Relaxed structures: Fm-3m Cu(100) on Fm-3m HoN(100)

9 cells of Cu(100) on 5 of HoN(100), with [01-1] along [01-3]; the film is strained by +1.2% and +1.2% in the plane and −1.7% along its normal. The learned potential PET-MAD placed the film on the substrate, for up to three pairs of terminations. DFT then relaxed up to 6 Å on each side of the interface, with the rest of the substrate held and the rest of the film rigid, and the same atoms of each slab alone.

The interface (Cu63Ho50N50), relaxed in r2SCAN+rVV10:
163
Lattice="3.4255 6.8509 0 -6.8509 3.4255 0 0 0 48" pbc="T T F"
Ho -1.713 1.711 6.659
N -3.43 3.423 6.701
N -0.004 3.423 6.701
Ho -5.138 5.136 6.659
Ho -1.713 5.136 6.659
Ho 1.713 5.136 6.659
N -3.43 6.848 6.701
N -0.004 6.848 6.701
N 3.421 6.848 6.701
Ho -1.713 8.562 6.659
N -1.717 1.713 9.036
N -5.142 5.138 9.036
N -1.717 5.138 9.036
N 1.709 5.138 9.036
N -1.717 8.563 9.036
Ho -6.849 3.425 9.054
Ho -3.423 3.425 9.054
Ho 0.002 3.425 9.054
Ho -3.423 6.851 9.054
Ho 0.002 6.851 9.054
N 0 0 11.523
Ho -1.713 1.713 11.523
N -3.425 3.425 11.523
N 0 3.425 11.523
Ho -5.138 5.138 11.523
Ho -1.713 5.138 11.523
Ho 1.713 5.138 11.523
N -3.425 6.851 11.523
N 0 6.851 11.523
Ho -1.713 8.564 11.523
Ho 0 0 13.945
N -1.713 1.713 13.945
Ho -3.425 3.425 13.945
Ho 0 3.425 13.945
N -5.138 5.138 13.945
N -1.713 5.138 13.945
N 1.713 5.138 13.945
Ho -3.425 6.851 13.945
Ho 0 6.851 13.945
N -1.713 8.564 13.945
N 0 0 16.367
Ho -1.713 1.713 16.367
N -3.425 3.425 16.367
N 0 3.425 16.367
Ho -5.138 5.138 16.367
Ho -1.713 5.138 16.367
Ho 1.713 5.138 16.367
N -3.425 6.851 16.367
N 0 6.851 16.367
Ho -1.713 8.564 16.367
Ho 0 0 18.789
N -1.713 1.713 18.789
Ho -3.425 3.425 18.789
Ho 0 3.425 18.789
N -5.138 5.138 18.789
N -1.713 5.138 18.789
N 1.713 5.138 18.789
Ho -3.425 6.851 18.789
Ho 0 6.851 18.789
N -1.713 8.564 18.789
N 0 0 21.212
Ho -1.713 1.713 21.212
N -3.425 3.425 21.212
N 0 3.425 21.212
Ho -5.138 5.138 21.212
Ho -1.713 5.138 21.212
Ho 1.713 5.138 21.212
N -3.425 6.851 21.212
N 0 6.851 21.212
Ho -1.713 8.564 21.212
Ho 0 0 23.634
N -1.713 1.713 23.634
Ho -3.425 3.425 23.634
Ho 0 3.425 23.634
N -5.138 5.138 23.634
N -1.713 5.138 23.634
N 1.713 5.138 23.634
Ho -3.425 6.851 23.634
Ho 0 6.851 23.634
N -1.713 8.564 23.634
Ho -1.721 1.71 26.048
N 0.002 3.43 26.022
Ho -5.131 5.133 26.048
Ho 1.723 5.148 26.048
Ho -1.718 5.151 26.048
N -3.433 3.433 26.075
N 3.423 6.847 26.075
N -3.417 6.851 26.077
N 0.004 6.863 26.076
Ho -1.712 8.567 26.07
Ho 0.005 3.434 28.335
N -1.711 1.766 28.376
N -5.181 5.147 28.381
N -1.667 5.148 28.375
N 1.716 5.103 28.379
N -1.709 8.575 28.443
Ho 0.005 0.012 28.463
Ho -3.42 3.425 28.463
Ho -3.431 6.859 28.468
Ho -0.004 6.854 28.465
Cu -1.452 2.092 30.386
Cu 1.475 4.823 30.39
Cu -1.372 4.892 30.379
Cu -5.509 5.379 30.401
Cu -1.701 8.603 30.575
Cu -3.728 3.989 31.142
Cu 2.93 6.561 31.147
Cu 0.513 7.228 31.144
Cu -3.05 6.401 31.152
Cu 0.008 3.47 32.026
Cu -3.387 2.249 32.647
Cu -5.595 3.505 32.639
Cu -1.086 1.332 32.707
Cu -2.12 4.593 32.713
Cu 1.12 5.615 32.706
Cu -4.688 5.814 32.697
Cu -1.21 6.898 32.669
Cu -3.42 8.142 32.655
Cu 0.588 1.791 34.428
Cu -1.673 2.919 34.431
Cu 1.716 4.049 34.435
Cu -3.949 4.058 34.397
Cu -0.543 5.179 34.438
Cu -2.864 6.341 34.404
Cu 2.877 6.368 34.4
Cu 0.593 7.454 34.402
Cu -1.692 8.63 34.414
Cu -1.12 1.202 36.182
Cu -3.404 2.344 36.182
Cu -5.688 3.486 36.182
Cu 0.021 3.486 36.182
Cu -2.262 4.628 36.182
Cu -4.546 5.77 36.182
Cu 1.163 5.77 36.182
Cu -1.12 6.911 36.182
Cu -3.404 8.053 36.182
Cu 0.592 1.774 37.905
Cu -1.692 2.915 37.905
Cu -3.975 4.057 37.905
Cu 1.734 4.057 37.905
Cu -0.55 5.199 37.905
Cu -2.833 6.341 37.905
Cu 2.876 6.341 37.905
Cu 0.592 7.483 37.905
Cu -1.692 8.624 37.905
Cu -1.123 1.2 39.656
Cu -3.406 2.342 39.656
Cu -5.69 3.484 39.656
Cu 0.019 3.484 39.656
Cu -2.265 4.626 39.656
Cu -4.548 5.768 39.656
Cu 1.161 5.768 39.656
Cu -1.123 6.91 39.656
Cu -3.406 8.051 39.656
Cu 0.59 1.77 41.344
Cu -1.693 2.912 41.344
Cu -3.977 4.054 41.344
Cu 1.732 4.054 41.344
Cu -0.551 5.196 41.344
Cu -2.835 6.338 41.344
Cu 2.874 6.338 41.344
Cu 0.59 7.479 41.344
Cu -1.693 8.621 41.344

The strained slab of Fm-3m Cu(100) alone (Cu63), relaxed in r2SCAN+rVV10:
63
Lattice="3.4255 6.8509 0 -6.8509 3.4255 0 0 0 24" pbc="T T F"
Cu 0.599 1.798 6.774
Cu -1.685 2.941 6.774
Cu -3.969 4.081 6.774
Cu 1.742 4.081 6.774
Cu -0.541 5.223 6.774
Cu -2.826 6.364 6.774
Cu 2.882 6.366 6.774
Cu 0.599 7.508 6.774
Cu -1.685 8.648 6.773
Cu -1.114 1.228 8.474
Cu -3.398 2.369 8.473
Cu -5.681 3.51 8.474
Cu 0.029 3.511 8.474
Cu -2.255 4.652 8.474
Cu -4.539 5.794 8.474
Cu 1.171 5.794 8.474
Cu -1.113 6.936 8.473
Cu -3.397 8.078 8.473
Cu 0.599 1.798 10.232
Cu -1.685 2.94 10.232
Cu -3.968 4.082 10.231
Cu 1.742 4.081 10.231
Cu -0.542 5.223 10.231
Cu -2.826 6.365 10.231
Cu 2.883 6.365 10.231
Cu 0.599 7.507 10.231
Cu -1.684 8.649 10.231
Cu -1.113 1.227 12.002
Cu -3.397 2.369 12.002
Cu -5.68 3.511 12.002
Cu 0.029 3.511 12.002
Cu -2.255 4.653 12.002
Cu -4.539 5.795 12.002
Cu 1.171 5.795 12.002
Cu -1.113 6.936 12.002
Cu -3.397 8.078 12.002
Cu 0.599 1.798 13.724
Cu -1.684 2.94 13.724
Cu -3.968 4.082 13.724
Cu 1.741 4.082 13.724
Cu -0.543 5.224 13.724
Cu -2.826 6.366 13.724
Cu 2.883 6.366 13.724
Cu 0.599 7.508 13.724
Cu -1.684 8.649 13.724
Cu -1.116 1.225 15.475
Cu -3.399 2.367 15.475
Cu -5.683 3.509 15.475
Cu 0.026 3.509 15.475
Cu -2.257 4.651 15.475
Cu -4.541 5.793 15.475
Cu 1.168 5.793 15.475
Cu -1.115 6.934 15.475
Cu -3.399 8.076 15.475
Cu 0.598 1.795 17.164
Cu -1.686 2.937 17.164
Cu -3.97 4.079 17.164
Cu 1.739 4.079 17.164
Cu -0.544 5.221 17.164
Cu -2.828 6.363 17.164
Cu 2.881 6.363 17.164
Cu 0.597 7.504 17.164
Cu -1.686 8.646 17.164
